Relaxed structures from a DFT study of one Ne atom on free-standing monolayer h-BN with a triangular nine-atom hole (six B and three N) whose 9 rim atoms each carry one H

They can include metastable forms, forms that only their symmetry keeps from distorting, and reference structures, such as a clean host or a free molecule. Many lattices were held, and may come from another functional. Learned potentials proposed many of the starting structures, and made any amorphous part.

A sheet (42 B, 9 H, 45 N and 1 Ne atoms), relaxed in r2SCAN+rVV10:
97
Lattice="14.9898 8.6544 0 -14.9898 8.6544 0 0 0 14" pbc="T T F"
H -11.888 9.813 5.625
H -13.204 7.624 5.692
N -12.354 7.135 5.931
N -11.084 9.318 5.979
B -11.144 7.89 6.101
H 0.465 14.134 6.102
N 1.328 13.664 6.335
B 2.561 14.392 6.254
B -9.948 10.089 6.411
N -9.936 7.188 6.465
B -9.952 5.754 6.62
B -8.708 7.922 6.642
N -8.714 9.368 6.631
N -9.996 11.526 6.635
N 3.79 13.69 6.551
B 1.258 12.278 6.713
B 3.767 12.262 6.745
H -2.502 1.955 6.825
B 3.755 3.607 6.818
N 3.748 5.056 6.826
B -7.483 10.095 6.812
N -7.495 11.538 6.845
N 2.509 11.553 6.796
B -8.749 12.253 6.785
N -8.72 5.042 6.856
N 6.239 5.043 6.888
N 1.249 5.074 6.949
B -7.474 5.763 6.937
B 2.5 5.785 6.897
B 4.995 5.774 6.863
N -7.473 7.205 6.855
N 2.498 7.23 6.908
N 4.994 7.217 6.914
B 3.748 7.945 6.91
B 1.251 7.959 6.946
N -6.238 9.377 6.936
N 1.249 9.405 6.929
N 3.75 9.387 6.918
B 2.504 10.115 6.891
N 5.01 11.542 6.896
H 0.003 1.929 7.016
N -2.495 2.949 6.992
N 0.003 2.938 7.014
N 2.503 2.948 7.025
B -1.245 3.632 7.016
B 1.252 3.631 7.005
B 0.004 5.797 7.005
B 7.481 5.763 7.045
N 0.003 7.239 7
B -6.234 7.934 6.959
B 6.24 7.934 7.026
B -1.244 7.959 7.047
N 6.244 9.377 7.046
B -4.995 10.103 7.027
B 0.004 10.138 6.989
B 5.002 10.102 6.953
N 0.004 11.592 6.984
B -6.254 12.259 7.016
B 6.261 12.258 6.963
N -6.233 5.043 7.101
N 8.727 5.042 7.121
N -1.242 5.075 7.065
B -4.989 5.775 7.131
B -2.494 5.786 7.108
N -4.988 7.218 7.074
N -2.491 7.231 7.088
N 7.48 7.205 7.127
B -3.742 7.946 7.078
N -3.743 9.388 7.064
N -1.242 9.405 7.053
B -2.497 10.116 7.087
N -5.003 11.543 7.08
N 7.501 11.538 7.139
H 2.511 1.954 7.192
B -6.235 3.599 7.205
B -3.749 3.608 7.188
N -3.742 5.057 7.178
B 7.489 10.095 7.171
N -2.501 11.554 7.175
B -3.759 12.264 7.226
B 8.714 7.922 7.338
B -1.25 12.279 7.255
B 9.96 5.756 7.351
N 8.72 9.368 7.354
N 10.001 11.527 7.363
N -3.781 13.692 7.415
N 9.944 7.189 7.508
B 9.952 10.089 7.582
N -1.319 13.666 7.628
B -2.551 14.395 7.705
B 11.153 7.892 7.872
H -0.455 14.137 7.856
N 12.366 7.14 8.023
N 11.086 9.316 8.014
Ne -14.148 8.25 8.334
H -1.774 16.283 8.263
H 11.888 9.81 8.374

A sheet (42 B, 9 H, 45 N and 1 Ne atoms), relaxed in r2SCAN+rVV10:
97
Lattice="14.9898 8.6544 0 -14.9898 8.6544 0 0 0 14" pbc="T T F"
H -11.89 9.813 5.617
H -13.211 7.627 5.705
N -12.361 7.138 5.946
N -11.086 9.319 5.973
B -11.15 7.892 6.106
H 0.459 14.136 6.118
N 1.322 13.667 6.348
B 2.554 14.395 6.268
B -9.952 10.091 6.406
N -9.941 7.19 6.471
B -9.957 5.757 6.627
B -8.712 7.924 6.645
N -8.718 9.37 6.631
N -10 11.529 6.629
N 3.784 13.693 6.561
B 1.252 12.281 6.726
H -2.509 1.957 6.83
B 3.75 3.609 6.81
B 6.236 3.601 6.784
N 3.743 5.058 6.821
B -7.488 10.097 6.815
N -7.499 11.54 6.848
N 2.503 11.556 6.806
B 3.762 12.265 6.754
N -8.725 5.044 6.862
N 6.235 5.045 6.888
N 1.244 5.076 6.947
B -7.479 5.765 6.942
B 2.495 5.787 6.895
B 4.99 5.776 6.862
N -7.478 7.207 6.859
N 2.493 7.232 6.91
N 4.99 7.219 6.917
B 3.743 7.947 6.914
N -6.243 9.379 6.942
N 1.244 9.407 6.938
N 3.745 9.389 6.924
B 2.498 10.117 6.9
N 5.005 11.544 6.903
H -0.002 1.93 7.014
N -0.002 2.939 7.014
N 2.498 2.949 7.013
N -2.501 2.95 6.999
B -1.25 3.634 7.02
B 1.247 3.633 7
B -0.002 5.799 7.008
N -0.002 7.241 7.006
B -6.239 7.936 6.964
B 6.235 7.936 7.03
B 1.246 7.961 6.952
B -5 10.105 7.035
B -0.002 10.14 7.001
B 4.996 10.104 6.96
N -0.002 11.594 6.999
B -6.26 12.261 7.023
B 6.256 12.26 6.969
N -6.238 5.045 7.107
N 8.722 5.044 7.129
N -1.247 5.077 7.07
B -4.994 5.777 7.137
B -2.499 5.788 7.114
B 7.476 5.765 7.05
N -4.993 7.22 7.08
N -2.497 7.232 7.096
N 7.474 7.207 7.133
B -3.747 7.947 7.086
B -1.249 7.961 7.056
N -3.748 9.39 7.073
N -1.247 9.407 7.065
N 6.239 9.379 7.051
B -2.502 10.118 7.099
N -5.008 11.545 7.09
N 7.496 11.54 7.144
H 2.507 1.955 7.179
B -6.24 3.601 7.211
B -3.754 3.611 7.195
N -3.747 5.059 7.184
B 7.484 10.097 7.178
N -2.507 11.556 7.189
B -3.765 12.265 7.239
B 8.709 7.924 7.347
B -1.256 12.281 7.269
B 9.954 5.757 7.363
N 8.714 9.37 7.363
N 9.995 11.529 7.37
N -3.787 13.694 7.429
N 9.938 7.19 7.52
B 9.947 10.091 7.59
N -1.325 13.668 7.643
B -2.557 14.397 7.72
B 11.146 7.893 7.884
H -0.462 14.138 7.873
N 12.36 7.141 8.037
N 11.081 9.319 8.024
H 13.21 7.631 8.275
Ne -14.253 8.23 8.335
H 11.883 9.812 8.383

A sheet (42 B, 9 H, 45 N and 1 Ne atoms), relaxed in r2SCAN+rVV10:
97
Lattice="14.9898 8.6544 0 -14.9898 8.6544 0 0 0 14" pbc="T T F"
H -11.888 9.815 5.624
H -13.213 7.633 5.727
Ne 14.257 8.286 5.773
N -12.362 7.144 5.963
N -11.084 9.321 5.979
B -11.148 7.895 6.115
H 0.46 14.14 6.126
B 2.556 14.399 6.277
B -9.948 10.093 6.41
N 1.324 13.669 6.353
N -9.939 7.192 6.474
B -9.955 5.758 6.628
B -8.709 7.925 6.645
N -8.715 9.371 6.633
N -9.996 11.53 6.632
N 3.786 13.695 6.563
B 1.255 12.282 6.726
H -2.505 1.956 6.815
B 3.754 3.611 6.811
B 6.24 3.602 6.786
N 3.747 5.059 6.818
B -7.484 10.097 6.815
N -7.496 11.541 6.849
N 2.507 11.557 6.804
B 3.765 12.266 6.752
N -8.722 5.045 6.858
N 6.238 5.046 6.889
N 1.248 5.077 6.936
B -7.475 5.765 6.936
B 2.499 5.788 6.889
B 4.994 5.777 6.86
N -7.474 7.208 6.855
N 2.497 7.233 6.904
N 4.993 7.22 6.913
B 3.747 7.948 6.909
B 1.249 7.962 6.943
N -6.239 9.379 6.938
N 1.247 9.408 6.931
N 3.749 9.39 6.919
B 2.502 10.118 6.895
N 5.008 11.545 6.898
H 0.002 1.931 6.993
N -2.497 2.95 6.98
N 0.002 2.94 6.993
N 2.502 2.951 7.013
B -1.246 3.634 7
B 1.251 3.635 6.989
B 0.002 5.799 6.993
B 7.48 5.766 7.049
N 0.002 7.242 6.994
B -6.235 7.937 6.958
B 6.239 7.937 7.026
B -1.245 7.962 7.044
N 6.243 9.38 7.046
B -4.996 10.105 7.03
B 0.002 10.14 6.994
B 5 10.105 6.954
N 0.001 11.595 6.996
B -6.256 12.261 7.023
B 6.26 12.261 6.963
N -6.234 5.045 7.096
N 8.725 5.044 7.129
N -1.244 5.077 7.051
B -4.99 5.777 7.124
B -2.495 5.788 7.098
N -4.989 7.22 7.07
N -2.493 7.232 7.082
N 7.478 7.208 7.13
B -3.743 7.947 7.076
N -3.745 9.39 7.066
N -1.244 9.407 7.056
B -2.498 10.118 7.092
N -5.005 11.545 7.088
N 7.5 11.54 7.136
H 2.511 1.958 7.183
B -6.236 3.601 7.2
B -3.75 3.61 7.178
N -3.743 5.059 7.168
B 7.488 10.097 7.17
N -2.503 11.556 7.186
B -3.762 12.265 7.238
B 8.713 7.925 7.343
B -1.253 12.281 7.269
B 9.957 5.757 7.364
N 8.719 9.37 7.355
N 10 11.529 7.357
N -3.784 13.693 7.431
N 9.941 7.191 7.519
B 9.952 10.092 7.58
N -1.322 13.667 7.648
B -2.556 14.395 7.729
B 11.149 7.893 7.888
H -0.46 14.136 7.882
N 11.086 9.32 8.016
N 12.358 7.137 8.056
H 13.207 7.625 8.3
H 11.888 9.815 8.376
